Relaxed point defects in Pr2VAsO8 (I-4m2)

Each is one defect in a periodic cell, named by the atoms that it adds and removes. Nearby atoms may have rearranged, and its site needn't be the most stable one. Unless it was free, the lattice is the bulk crystal's, which may come from another functional.

One O vacancy (As4O31Pr8V4, charge +2), loosely relaxed in r2SCAN:
47
Lattice="0 7.3803 -6.4912 7.3803 0 -6.4912 -7.3803 0 -6.4912" pbc="T T T"
O 0.059 6.084 -17.389
As -0.056 3.67 -14.613
Pr -3.616 7.378 -14.615
Pr 3.538 7.376 -14.492
O 3.656 4.992 -14.037
O -3.753 5.074 -14.026
O -0.095 2.332 -13.549
O -0.053 4.982 -13.53
V -3.731 3.72 -12.946
V 3.65 3.655 -12.946
O 4.976 7.377 -12.463
O 2.376 7.376 -12.406
O -2.409 3.711 -11.855
O 2.33 3.672 -11.856
Pr -0.033 3.677 -11.373
As 3.687 7.377 -11.336
O 0.056 1.298 -10.896
O 0.259 6.073 -10.909
As -2.844 7.379 -10.784
O 3.655 1.322 -10.262
O -3.716 6.051 -10.259
O -3.677 1.289 -10.247
O 3.702 6.085 -10.247
V 0.024 0.001 -9.777
Pr -3.742 3.667 -9.695
Pr 3.636 3.707 -9.697
O -6.12 3.677 -9.192
O -1.349 3.717 -9.223
O 1.261 3.708 -9.19
O 6.031 3.66 -9.223
O -1.309 0.001 -8.696
O 1.315 0.001 -8.647
As -0.056 3.711 -8.121
O -3.757 2.301 -7.536
O 3.655 2.384 -7.545
O -0.097 5.049 -7.058
O -0.051 2.399 -7.039
Pr 0.071 0.002 -6.578
Pr 7.223 0 -6.457
O -2.28 0 -5.864
O -2.41 3.658 -5.363
O 2.331 3.708 -5.362
Pr -0.034 3.706 -4.885
O 0.263 1.312 -4.42
V 0.159 0.003 -3.37
O -1.609 0.006 -2.926
O 1.219 0.002 -2.017

One O vacancy (As4O31Pr8V4, charge +1, atomic moments summing to 0.8 μB), loosely relaxed in r2SCAN:
47
Lattice="0 7.3803 -6.4912 7.3803 0 -6.4912 -7.3803 0 -6.4912" pbc="T T T"
O 0.054 6.074 -17.401
Pr -3.656 7.379 -14.685
As -0.028 3.695 -14.61
Pr 3.592 7.379 -14.559
O -3.77 5.049 -14.075
O 3.639 4.995 -14.052
O -0.031 2.373 -13.536
O -0.024 5.006 -13.524
V -3.733 3.723 -12.971
V 3.647 3.656 -12.972
O -2.48 7.378 -12.617
O 4.937 7.376 -12.461
O 2.32 7.379 -12.429
O -2.398 3.718 -11.892
O 2.338 3.661 -11.862
Pr -0.028 3.687 -11.369
As 3.637 7.378 -11.366
O 0.051 1.306 -10.91
As -2.674 7.379 -10.92
O 0.018 6.065 -10.819
O -3.712 1.309 -10.295
O 3.813 1.304 -10.26
O -3.56 6.071 -10.257
O 3.665 6.068 -10.294
V 0.022 0 -9.796
Pr -3.721 3.697 -9.722
Pr 3.659 3.681 -9.722
O -6.105 3.705 -9.205
O -1.338 3.665 -9.201
O 1.276 3.673 -9.204
O 6.042 3.711 -9.201
O -1.324 0 -8.735
O 1.304 0 -8.653
As -0.028 3.683 -8.119
O -3.771 2.329 -7.584
O 3.64 2.383 -7.56
O -0.024 2.373 -7.032
O -0.032 5.006 -7.047
Pr 0.002 -0.001 -6.559
Pr 7.207 -0.001 -6.523
O -2.398 3.659 -5.4
O 2.338 3.722 -5.369
Pr -0.028 3.693 -4.878
O 0.015 1.316 -4.33
V 0.025 0.001 -3.227
O -1.347 0.003 -2.143
O 1.301 0.002 -2.062

One Pr vacancy (As4O32Pr7V4, charge -3), loosely relaxed in r2SCAN:
47
Lattice="0 7.3803 -6.4912 7.3803 0 -6.4912 -7.3803 0 -6.4912" pbc="T T T"
O 0.001 6.043 -17.316
V -0.001 7.368 -16.205
As -0.001 3.692 -14.623
Pr -3.693 7.378 -14.604
O -3.66 5.035 -14.106
O 3.652 5.035 -14.107
O -0.003 2.288 -13.717
O 0.002 5.104 -13.729
Pr 0.001 0.072 -12.95
Pr 0.003 7.306 -12.943
O -4.996 7.368 -12.435
O 4.997 7.365 -12.436
O -2.427 3.692 -11.932
O 2.427 3.689 -11.933
As -3.691 7.379 -11.359
As 3.69 7.378 -11.36
O -0.003 1.26 -10.787
O -0.001 6.114 -10.783
O -3.701 1.303 -10.283
O 3.705 1.303 -10.281
O -3.704 6.075 -10.28
O 3.704 6.075 -10.281
Pr -3.624 3.688 -9.774
Pr 3.62 3.691 -9.771
O -6.057 3.685 -9.242
O 6.055 3.687 -9.242
O -1.412 3.687 -8.994
O 1.402 3.685 -9.011
O -1.346 0.035 -8.611
O 1.344 0.036 -8.614
O -1.347 7.348 -8.615
O 1.345 7.348 -8.614
Pr 3.689 0 -8.109
As 0.001 3.688 -8.102
O -3.723 2.343 -7.613
O 3.721 2.344 -7.614
O 0.002 2.363 -6.991
O 0.006 5.012 -6.992
V -3.682 3.69 -6.516
V 3.681 3.69 -6.515
O -2.384 0.01 -5.944
O 2.383 0.01 -5.944
O -2.355 3.691 -5.407
O 2.355 3.691 -5.405
Pr 0.002 3.689 -4.868
O -0.001 1.334 -4.335
V 0 0.009 -3.222

One Pr vacancy (As4O32Pr7V4, charge -2, atomic moments summing to 0.8 μB), loosely relaxed in r2SCAN:
47
Lattice="0 7.3803 -6.4912 7.3803 0 -6.4912 -7.3803 0 -6.4912" pbc="T T T"
O -0.002 6.034 -17.302
V -0.002 7.364 -16.192
As -0.001 3.689 -14.628
O -3.681 5.026 -14.127
O 3.671 5.027 -14.126
O -0.008 2.302 -13.69
O 0.006 5.083 -13.7
Pr 0.001 0.051 -12.922
Pr 0 7.327 -12.921
O -4.997 7.367 -12.437
O 4.997 7.366 -12.437
O -2.43 3.693 -11.946
O 2.429 3.689 -11.945
As -3.691 7.379 -11.359
As 3.69 7.379 -11.36
O -0.002 1.257 -10.773
O 0.001 6.12 -10.773
O -3.703 1.304 -10.281
O 3.704 1.304 -10.281
O -3.704 6.074 -10.28
O 3.703 6.075 -10.28
Pr -3.642 3.69 -9.798
Pr 3.64 3.689 -9.798
O -6.059 3.686 -9.231
O 6.057 3.689 -9.231
O -1.392 3.682 -9.027
O 1.387 3.689 -9.032
O -1.338 0.016 -8.594
O 1.336 0.011 -8.593
O -1.336 7.371 -8.593
O 1.338 7.366 -8.594
Pr -3.691 0 -8.112
Pr 3.69 0 -8.111
As 0 3.686 -8.094
O -3.701 2.354 -7.635
O 3.704 2.353 -7.634
O 0.001 2.364 -6.999
O 0.002 5.011 -7.002
V -3.677 3.691 -6.528
V 3.675 3.69 -6.528
O -2.384 0.009 -5.945
O 2.383 0.011 -5.946
O -2.347 3.693 -5.419
O 2.346 3.69 -5.417
Pr -0.001 3.689 -4.871
O 0.001 1.344 -4.321
V 0.002 0.015 -3.21

One V vacancy (As4O32Pr8V3, charge -5), loosely relaxed in r2SCAN:
47
Lattice="0 7.3803 -6.4912 7.3803 0 -6.4912 -7.3803 0 -6.4912" pbc="T T T"
Pr 0.001 7.378 -19.172
O -0.006 5.838 -17.61
O -1.535 7.378 -14.848
As -0.001 3.701 -14.712
O -0.003 2.369 -13.7
O 0.001 4.961 -13.595
Pr 0.006 7.379 -13.28
O -4.964 7.376 -12.374
O -2.37 7.379 -12.266
O 2.372 7.378 -12.264
O -2.39 3.756 -11.887
O 2.388 3.761 -11.886
Pr 0 3.603 -11.457
As -3.705 7.379 -11.257
O 0.005 1.539 -11.12
O 0 6.034 -10.811
O -3.672 1.342 -10.213
O 3.672 1.341 -10.215
O -3.707 6.038 -10.213
O 3.711 6.038 -10.212
Pr -3.691 3.69 -9.738
Pr 3.689 3.69 -9.739
O -6.039 3.703 -9.263
O -1.343 3.674 -9.263
O 1.341 3.674 -9.263
O 6.038 3.704 -9.263
O 1.543 0.004 -8.355
As -0.001 3.676 -8.222
Pr -3.608 0 -8.018
Pr 3.604 0 -8.018
O -3.757 2.388 -7.589
O 3.758 2.388 -7.59
O -3.623 4.993 -7.59
O 3.622 4.991 -7.591
O -0.002 5.009 -7.211
O -0.002 2.418 -7.102
V -3.691 3.691 -6.493
V 3.689 3.69 -6.493
O 4.962 0.002 -5.883
O -2.389 3.621 -5.395
O 2.387 3.625 -5.396
Pr -0.001 3.779 -4.966
As 3.705 -0.001 -4.762
O -0.001 1.347 -4.322
V -0.002 0.001 -3.252
O -1.346 0.002 -2.179
O 1.342 0.001 -2.179

One V vacancy (As4O32Pr8V3, charge -4, atomic moments summing to 0.9 μB), loosely relaxed in r2SCAN:
47
Lattice="0 7.3803 -6.4912 7.3803 0 -6.4912 -7.3803 0 -6.4912" pbc="T T T"
O 0.069 5.891 -17.6
O 1.483 7.308 -14.856
As -0.001 3.717 -14.681
Pr 3.603 7.377 -14.544
O 0.004 2.378 -13.671
O -0.022 4.969 -13.552
Pr -0.001 -0.001 -12.772
O 4.966 7.359 -12.418
O -2.378 7.374 -12.298
O -2.387 3.758 -11.888
O 2.383 3.757 -11.886
Pr -0.004 3.599 -11.425
As -3.717 7.378 -11.289
As 3.716 7.379 -11.289
O -0.07 1.489 -11.109
O -0.001 6.037 -10.812
O -3.661 1.332 -10.235
O 3.653 1.329 -10.23
O -3.719 6.046 -10.234
O 3.726 6.05 -10.228
Pr -3.69 3.69 -9.738
Pr 3.689 3.689 -9.739
O -6.047 3.719 -9.243
O -1.335 3.659 -9.242
O 1.332 3.653 -9.248
O 6.048 3.724 -9.248
O -1.481 0.072 -8.366
As 0 3.66 -8.19
Pr -3.601 0.003 -8.052
O -3.757 2.385 -7.59
O 3.753 2.382 -7.592
O -3.623 4.996 -7.591
O 3.627 4.998 -7.593
O -0.006 5.001 -7.182
O 0.021 2.41 -7.06
Pr 0 -0.001 -6.687
V -3.691 3.691 -6.494
V 3.689 3.691 -6.495
O -4.967 0.018 -5.927
O 2.376 0.003 -5.807
O -2.385 3.626 -5.394
O 2.386 3.624 -5.397
Pr 0.002 3.782 -4.935
O 0.002 1.343 -4.321
V 0.001 0 -3.245
O -1.344 0.001 -2.171
O 1.345 0.001 -2.171

One As vacancy (As3O32Pr8V4, charge -5), loosely relaxed in r2SCAN:
47
Lattice="0 7.3803 -6.4912 7.3803 0 -6.4912 -7.3803 0 -6.4912" pbc="T T T"
Pr 0 7.327 -19.383
O 0.004 6.057 -17.106
As -0.003 3.69 -14.609
Pr 3.69 7.378 -14.602
O -3.694 5.055 -14.148
O 3.697 5.055 -14.149
O -0.003 2.361 -13.549
O -0.004 5.018 -13.549
O -2.396 7.311 -12.431
O 2.395 7.314 -12.433
O -2.368 3.684 -12.106
O 2.364 3.689 -12.106
As -3.691 7.379 -11.358
As 3.689 7.379 -11.359
Pr -0.001 3.691 -11.035
O -0.004 1.283 -10.783
O 0.003 6.099 -10.785
O -3.758 1.292 -10.284
O 3.755 1.293 -10.283
O -3.758 6.086 -10.282
O 3.756 6.086 -10.283
Pr -3.635 3.689 -9.825
Pr 3.63 3.69 -9.828
V 0.001 0.03 -9.624
V 0.001 7.352 -9.625
O -1.563 3.689 -9.502
O 1.561 3.699 -9.501
O -6.054 3.69 -9.177
O 6.049 3.689 -9.179
O -1.365 0.009 -8.572
O 1.365 0.014 -8.57
O -1.364 7.373 -8.571
O 1.365 7.373 -8.572
Pr -3.69 0.001 -8.111
O -3.682 2.325 -7.656
O 3.678 2.325 -7.659
O -0.011 2.126 -6.725
O 0.003 5.254 -6.727
V -3.663 3.69 -6.605
V 3.659 3.689 -6.606
Pr 0 0.052 -6.402
O -4.985 0.065 -5.942
O 4.984 0.065 -5.942
O -2.411 3.69 -5.442
O 2.407 3.695 -5.445
Pr -0.002 3.692 -5.196
O 0.001 1.325 -4.124

One As vacancy (As3O32Pr8V4, charge -4, atomic moments summing to 0.9 μB), loosely relaxed in r2SCAN:
47
Lattice="0 7.3803 -6.4912 7.3803 0 -6.4912 -7.3803 0 -6.4912" pbc="T T T"
Pr -0.005 7.328 -19.41
O 0.014 6.061 -17.143
As -0.002 3.69 -14.608
O -3.706 5.044 -14.138
O 3.707 5.046 -14.133
O -0.002 2.362 -13.545
O -0.003 5.018 -13.546
O -2.392 7.317 -12.434
O 2.393 7.311 -12.434
O -2.372 3.677 -12.067
O 2.369 3.701 -12.066
As -3.691 7.379 -11.359
As 3.689 7.379 -11.358
Pr -0.002 3.691 -11.122
O -0.021 1.285 -10.811
O 0.021 6.097 -10.811
O -3.752 1.297 -10.282
O 3.757 1.295 -10.283
O -3.76 6.084 -10.282
O 3.75 6.082 -10.281
Pr -3.64 3.694 -9.799
Pr 3.636 3.685 -9.8
V 0 7.351 -9.65
V 0 0.031 -9.649
O 1.51 3.624 -9.487
O -1.515 3.759 -9.489
O -6.054 3.689 -9.179
O 6.052 3.689 -9.18
O -1.354 0.019 -8.582
O 1.355 0.023 -8.586
O -1.356 7.364 -8.587
O 1.354 7.364 -8.582
Pr -3.69 0 -8.111
Pr 3.69 0 -8.111
O -3.672 2.336 -7.645
O 3.67 2.334 -7.642
O 0.062 2.172 -6.738
O -0.067 5.207 -6.742
V -3.661 3.69 -6.579
V 3.658 3.69 -6.58
Pr 0.004 0.051 -6.429
O -4.989 0.06 -5.944
O 4.986 0.067 -5.943
O -2.408 3.672 -5.417
O 2.405 3.711 -5.418
Pr -0.002 3.691 -5.115
O -0.01 1.321 -4.162

One interstitial O atom (As4O33Pr8V4, charge -2), loosely relaxed in r2SCAN:
49
Lattice="0 7.3803 -6.4912 7.3803 0 -6.4912 -7.3803 0 -6.4912" pbc="T T T"
O -0.008 6.064 -17.252
O -1.258 7.317 -15.087
As 0.029 3.688 -14.595
Pr -3.626 7.318 -14.624
Pr 3.665 7.364 -14.643
O 0.06 2.365 -13.531
O 0.014 4.966 -13.486
V -3.636 3.686 -13.002
Pr -0.12 7.376 -12.965
O -4.944 6.781 -12.791
O 4.966 7.295 -12.496
O 2.332 7.345 -12.422
O -2.329 3.725 -11.884
O 2.406 3.699 -11.902
As 3.682 7.35 -11.387
Pr 0.049 3.582 -11.329
O 1.648 0.83 -11.057
O -0.644 1.363 -10.765
O -0.045 6.013 -10.827
O -3.707 1.304 -10.323
O 3.709 6.029 -10.306
O -3.91 6.095 -10.276
O 3.941 1.281 -10.191
V 0.06 0.111 -9.777
Pr 3.728 3.573 -9.763
Pr -3.676 3.726 -9.779
V -0.024 7.357 -9.736
O -6.044 3.697 -9.191
O 1.315 3.651 -9.161
O 6.11 3.662 -9.194
O -1.307 3.757 -9.172
O -1.285 7.34 -8.582
O 1.28 0.127 -8.496
As -0.005 3.706 -8.087
O 3.836 4.908 -7.701
O -3.709 2.36 -7.621
O -3.672 4.989 -7.618
O 3.739 2.322 -7.538
O -0.05 2.4 -7.005
O 0.016 5.007 -7.006
V -3.661 3.674 -6.52
Pr -7.248 0.014 -6.406
O -2.599 0.129 -5.902
O -2.332 3.679 -5.428
O 2.392 3.692 -5.436
As -4.084 0.075 -4.879
Pr 0.029 3.706 -4.858
O -0.036 1.323 -4.338
O 1.347 0.011 -2.233

One interstitial Pr atom (As4O32Pr9V4, charge +3), loosely relaxed in r2SCAN:
49
Lattice="0 7.3803 -6.4912 7.3803 0 -6.4912 -7.3803 0 -6.4912" pbc="T T T"
O 0.165 6.156 -17.217
As 0.135 3.566 -14.647
Pr 3.728 7.273 -14.57
O 3.67 4.975 -14.036
O 0.018 4.998 -13.73
O 0.074 2.341 -13.502
V -3.523 3.741 -13.107
Pr -0.094 7.359 -13.009
Pr 7.327 7.378 -12.995
O -2.452 7.176 -12.499
O -5.067 7.282 -12.419
O -4.87 3.858 -12.059
O 4.933 7.139 -12.103
O -2.277 3.674 -11.956
O 2.396 3.543 -11.941
O 5.039 3.878 -11.696
Pr 0.024 3.79 -11.427
As -3.722 7.195 -11.379
O 0.167 1.456 -10.914
O -0.013 6.078 -10.856
O 3.744 1.119 -10.303
O -3.876 1.354 -10.253
O -3.764 5.961 -10.237
O 3.224 6.136 -10.243
Pr 5.449 5.546 -9.96
V 0.214 0.243 -9.753
Pr -3.614 3.669 -9.759
Pr 3.354 3.245 -9.733
V -0.067 7.375 -9.742
O 6.214 3.479 -9.283
O -1.328 3.751 -9.251
O -5.948 3.534 -9.238
O 1.227 3.703 -9.171
O -1.265 0.097 -8.81
O 1.43 0.289 -8.599
O -1.364 7.347 -8.615
As -0.095 3.71 -8.107
Pr -3.905 0.122 -8.026
O 4.002 4.962 -7.895
O 3.758 2.301 -7.548
O -3.435 2.369 -7.509
O -0.096 2.354 -7.077
O -0.056 4.979 -6.982
V -3.591 3.692 -6.438
O 2.275 0.138 -6.057
Pr 0.276 3.503 -4.977
As 3.423 0.072 -4.848
O -0.066 1.275 -4.398
O 1.22 0.047 -2.112

One interstitial Pr atom (As4O32Pr9V4, charge +2, atomic moments summing to 0.9 μB), loosely relaxed in r2SCAN:
49
Lattice="0 7.3803 -6.4912 7.3803 0 -6.4912 -7.3803 0 -6.4912" pbc="T T T"
O 0.172 6.078 -17.321
As 0.123 3.549 -14.659
Pr 3.698 7.302 -14.569
O -3.405 4.974 -14.342
O 3.682 5 -14.046
O -0.022 4.968 -13.729
O 0.086 2.32 -13.523
V -3.542 3.74 -13.093
Pr 7.338 7.349 -12.977
Pr -0.088 7.355 -13.036
O -2.441 7.224 -12.461
O -5.049 7.304 -12.434
O 4.934 7.149 -12.123
O -4.881 3.846 -12.036
O 2.394 3.585 -11.938
O -2.29 3.672 -11.947
O 5.033 3.892 -11.7
Pr 0.018 3.739 -11.431
As -3.73 7.226 -11.369
O 0.067 1.43 -10.974
O -0.009 6.058 -10.856
O 3.687 1.153 -10.291
O -3.862 1.359 -10.248
O -3.746 5.978 -10.239
O 3.272 6.125 -10.235
Pr 5.541 5.619 -9.903
V 0.217 0.234 -9.759
Pr -3.617 3.685 -9.756
Pr 3.405 3.315 -9.743
V -0.056 7.367 -9.748
O 6.191 3.473 -9.283
O -1.326 3.721 -9.262
O -5.957 3.541 -9.245
O 1.24 3.655 -9.197
O -1.333 0.113 -8.71
O -1.364 7.355 -8.631
O 1.411 0.132 -8.537
As -0.08 3.681 -8.131
Pr -3.851 0.14 -8.018
O 3.746 2.317 -7.561
O -3.451 2.4 -7.507
O -0.074 2.355 -7.07
O -0.041 4.97 -7.035
V -3.593 3.724 -6.437
O 2.283 0.134 -6.028
Pr 0.247 3.55 -4.987
As 3.444 0.066 -4.834
O -0.045 1.279 -4.392
O 1.24 0.029 -2.127

One interstitial V atom (As4O32Pr8V5, charge +5), loosely relaxed in r2SCAN:
49
Lattice="0 7.3803 -6.4912 7.3803 0 -6.4912 -7.3803 0 -6.4912" pbc="T T T"
O -0.079 5.957 -17.437
O -1.441 7.032 -15.618
As 0.002 3.807 -14.651
Pr 3.738 7.338 -14.66
Pr -3.751 7.378 -14.476
O 3.566 5.019 -14.052
O -0.24 2.439 -13.713
O 0.066 5.064 -13.55
V -3.585 3.656 -12.971
V 3.768 3.784 -12.932
Pr -0.038 7.346 -12.935
O -2.385 7.277 -12.457
O -5.027 7.375 -12.401
O 2.452 3.661 -11.883
O 5.156 7.046 -11.938
O -2.313 3.72 -11.85
O 5.13 4.295 -11.67
Pr -0.013 3.718 -11.402
As -3.681 7.321 -11.36
O 0.119 1.305 -10.894
O 0.089 6.03 -10.857
V 5.562 5.587 -10.509
O 3.778 1.259 -10.29
O -3.776 6.047 -10.252
O -3.79 1.287 -10.151
O 3.745 6.003 -10.193
V 0.126 0.032 -9.823
Pr -3.677 3.713 -9.721
V -0.004 7.315 -9.742
Pr 3.404 3.445 -9.587
O -6.151 3.713 -9.293
O -1.368 3.74 -9.26
O 6.004 4.249 -9.318
O 1.199 3.588 -9.213
O 1.341 7.368 -8.667
O 1.289 0.084 -8.629
O -1.306 7.253 -8.617
As -0.115 3.664 -8.142
O 3.686 4.944 -7.607
O 3.821 2.277 -7.531
O -3.478 2.426 -7.424
O -0.176 2.289 -7.129
O -0.003 4.936 -7.024
O 2.448 0.008 -5.967
O 2.481 3.595 -5.38
Pr 0.258 3.451 -5.041
As 3.605 0.064 -4.783
O -0.075 1.257 -4.353
Pr 0.065 0.013 -0.138

One interstitial V atom (As4O32Pr8V5, charge +4, atomic moments summing to 0.9 μB), loosely relaxed in r2SCAN:
49
Lattice="0 7.3803 -6.4912 7.3803 0 -6.4912 -7.3803 0 -6.4912" pbc="T T T"
O 0.013 5.986 -17.433
O -1.451 7.021 -15.645
As -0.042 3.782 -14.684
Pr 3.721 7.358 -14.656
Pr -3.739 7.377 -14.497
O -3.683 4.961 -14.075
O 3.581 5.036 -14.041
O -0.218 2.424 -13.685
O 0.033 5.038 -13.559
V -3.592 3.664 -12.955
V 3.761 3.783 -12.93
Pr -0.04 7.325 -12.949
O -2.38 7.295 -12.459
O 5.096 7.053 -11.969
O 2.448 3.654 -11.878
O -2.317 3.722 -11.835
O 5.106 4.263 -11.684
Pr 0.003 3.693 -11.409
As -3.679 7.344 -11.365
O 0.112 1.297 -10.894
O 0.089 6.015 -10.855
V 5.519 5.677 -10.638
O 3.772 1.276 -10.289
O -3.766 6.066 -10.259
O -3.807 1.313 -10.166
O 3.64 6.03 -10.192
V 0.132 0.005 -9.827
Pr -3.675 3.727 -9.708
V -0.008 7.304 -9.742
Pr 3.489 3.498 -9.586
O 6.044 4.088 -9.359
O 1.239 3.587 -9.198
O -6.1 3.664 -9.238
O -1.342 3.718 -9.243
O 1.338 7.366 -8.667
O 1.291 0.059 -8.613
O -1.312 7.246 -8.616
As -0.078 3.658 -8.127
O 3.822 2.291 -7.523
O -3.474 2.428 -7.431
O -0.148 2.292 -7.1
O 0.014 4.935 -7.012
O 2.409 0.056 -5.985
O -5.011 0.02 -5.93
O 2.47 3.611 -5.371
Pr 0.229 3.469 -4.971
As 3.534 0.061 -4.767
O -0.072 1.239 -4.353
Pr 0.074 0.024 -0.122

One interstitial As atom (As5O32Pr8V4, charge +5), loosely relaxed in r2SCAN:
49
Lattice="0 7.3803 -6.4912 7.3803 0 -6.4912 -7.3803 0 -6.4912" pbc="T T T"
O -0.065 5.928 -17.466
O -1.439 6.981 -15.67
As -0.045 3.851 -14.688
Pr 3.762 7.346 -14.655
O -3.713 4.955 -14.07
O 3.542 5.042 -14.044
O -0.292 2.471 -13.754
O 0.047 5.092 -13.567
V -3.607 3.657 -12.954
V 3.776 3.822 -12.908
Pr -0.032 7.357 -12.932
O 2.46 7.376 -12.453
O -2.372 7.275 -12.439
O -5.02 7.376 -12.383
O 2.445 3.665 -11.881
O 5.161 7.025 -11.866
O -2.332 3.717 -11.834
O 5.143 4.318 -11.656
Pr -0.018 3.721 -11.424
As -3.67 7.321 -11.345
O 0.161 1.294 -10.916
O 0.105 6.03 -10.862
As 5.556 5.688 -10.543
O 3.79 1.256 -10.277
O -3.778 6.05 -10.237
O 3.742 5.976 -10.155
O -3.805 1.28 -10.125
V 0.177 0.023 -9.852
Pr -3.698 3.717 -9.699
V 0.012 7.311 -9.745
Pr 3.431 3.457 -9.587
O 5.946 4.256 -9.368
O -6.169 3.726 -9.297
O -1.371 3.726 -9.275
O 1.201 3.581 -9.238
O 1.365 7.362 -8.674
O 1.306 0.122 -8.644
O -1.289 7.25 -8.617
As -0.108 3.66 -8.163
Pr -3.733 0.007 -7.956
O 3.804 2.276 -7.517
O -3.446 2.451 -7.392
O -0.171 2.284 -7.145
O 0.009 4.937 -7.051
O 2.46 3.591 -5.363
Pr 0.216 3.46 -5.04
As 3.563 0.051 -4.738
O -0.054 1.247 -4.353
Pr 0.093 0.007 -0.16

One interstitial As atom (As5O32Pr8V4, charge +3), loosely relaxed in r2SCAN:
49
Lattice="0 7.3803 -6.4912 7.3803 0 -6.4912 -7.3803 0 -6.4912" pbc="T T T"
O 0.087 6.039 -17.158
As -1.689 5.425 -15.34
O -1.33 7.21 -15.095
As 0.038 3.316 -14.707
O -3.155 5.17 -14.244
O 3.723 5.138 -14.133
O -0.388 4.909 -14.001
O 0.211 2.308 -13.395
V -3.621 3.816 -13.037
V 3.677 3.859 -13.015
O -5.021 7.301 -12.442
O 2.398 7.357 -12.428
O 2.302 3.887 -11.966
O -4.97 3.992 -12.034
O -2.361 3.605 -11.94
O 4.968 3.79 -11.875
Pr -0.025 3.69 -11.339
O -0.09 6.021 -10.889
O 0.119 1.326 -10.837
O 3.598 1.32 -10.319
O -3.755 1.407 -10.285
O -3.596 6.114 -10.278
O 3.704 6.169 -10.181
Pr 3.511 3.592 -9.882
Pr -3.685 3.791 -9.772
V 0.142 0.073 -9.729
V -0.021 7.312 -9.743
O -6.064 3.54 -9.272
O 6.059 3.086 -9.203
O -1.336 3.607 -9.23
O 1.26 3.737 -9.193
O 1.368 0.07 -8.582
O 1.273 7.256 -8.623
Pr 3.753 0.091 -8.101
Pr -3.871 0.276 -8.085
As -0.058 3.665 -8.123
O -3.727 2.534 -7.604
O 3.576 2.509 -7.595
O -0.015 2.336 -7.06
O -0.098 4.946 -7.016
Pr -0.03 7.278 -6.483
Pr 0.05 0.023 -6.411
O -2.397 0.099 -6.006
O 5.017 0.089 -5.892
As -3.682 0.004 -4.898
Pr -0.01 3.587 -4.93
As 3.683 0.065 -4.836
O 0.084 1.255 -4.347
O -1.31 0.025 -2.14

One interstitial As atom (As5O32Pr8V4, charge +4, atomic moments summing to 0.9 μB), loosely relaxed in r2SCAN:
49
Lattice="0 7.3803 -6.4912 7.3803 0 -6.4912 -7.3803 0 -6.4912" pbc="T T T"
O -0.074 6.008 -17.078
As -1.72 5.475 -15.333
O -1.363 7.266 -15.069
As 0.062 3.445 -14.718
O -3.149 5.147 -14.271
O 3.713 5.097 -14.14
O -0.368 5.029 -14.028
O 0.102 2.367 -13.468
V -3.613 3.773 -13.051
V 3.656 3.824 -13.017
O -5.028 7.264 -12.399
O 2.441 7.231 -12.327
O -4.963 3.935 -12.048
O 2.274 3.852 -11.968
O -2.361 3.562 -11.947
O 4.944 3.741 -11.882
As -3.667 7.331 -11.371
Pr -0.047 3.716 -11.327
O -0.103 6.059 -10.883
O 0.133 1.327 -10.849
O -3.698 1.32 -10.251
O 3.631 1.263 -10.295
O -3.585 6.063 -10.261
O 3.981 6.071 -10.145
Pr 3.454 3.503 -9.894
Pr -3.672 3.74 -9.781
V 0.112 0.094 -9.715
V -0.031 7.353 -9.741
O 6.014 3.472 -9.259
O -6.077 3.558 -9.319
O -1.345 3.601 -9.24
O 1.244 3.753 -9.209
O 1.355 0.086 -8.583
O 1.281 7.276 -8.636
Pr 3.746 0.033 -8.086
As -0.068 3.679 -8.137
Pr -3.878 0.264 -8.029
O -3.771 2.506 -7.617
O 3.607 2.462 -7.609
O -0.016 2.346 -7.081
O -0.104 4.973 -7.044
Pr -0.008 7.293 -6.496
Pr 0.068 0.069 -6.391
O -2.391 0.057 -5.996
O 5.068 0.065 -5.917
Pr -0.008 3.626 -5.001
As 3.787 0.014 -4.823
O 0.044 1.321 -4.323
O -1.311 0.085 -2.13

One interstitial As atom (As5O32Pr8V4, charge +2, atomic moments summing to 0.9 μB), loosely relaxed in r2SCAN:
49
Lattice="0 7.3803 -6.4912 7.3803 0 -6.4912 -7.3803 0 -6.4912" pbc="T T T"
O -0.24 5.886 -16.92
As -1.52 5.57 -15.632
O -1.335 7.306 -15.103
As 0.063 3.379 -14.753
O -0.292 4.988 -14.124
O -3.623 5.114 -14.127
O 3.722 5.104 -14.095
O 0.147 2.336 -13.459
V -3.682 3.792 -13.011
V 3.693 3.814 -12.973
Pr 0.028 7.372 -12.929
O -5.06 7.319 -12.398
O -5.005 3.831 -11.92
O -2.345 3.757 -11.934
O 2.322 3.851 -11.921
O 4.994 3.794 -11.844
Pr -0.027 3.66 -11.366
O 0.088 1.323 -10.985
O -0.038 6.003 -10.888
O 3.609 1.336 -10.299
O -3.697 1.398 -10.26
O -3.668 6.121 -10.247
O 3.766 6.177 -10.234
Pr 3.565 3.642 -9.777
Pr -3.655 3.775 -9.76
V -0.005 7.307 -9.76
V 0.216 0.21 -9.703
O 6.131 3.171 -9.321
O -6.003 3.484 -9.29
O -1.319 3.622 -9.231
O 1.262 3.661 -9.216
O 1.288 7.297 -8.634
O 1.402 0.118 -8.491
Pr 3.742 0.082 -8.084
Pr -3.829 0.188 -8.053
As -0.038 3.655 -8.129
O -3.698 2.48 -7.56
O 3.652 2.455 -7.594
O -0.043 2.319 -7.075
O -0.045 4.949 -7.033
Pr -0.039 7.298 -6.521
O -2.411 0.063 -5.969
O 2.392 0.022 -5.92
O 5.027 0.089 -5.919
Pr 0.041 3.543 -4.962
As -3.706 0.012 -4.87
As 3.703 0.097 -4.853
O 0.07 1.233 -4.378
O -1.306 0.01 -2.165
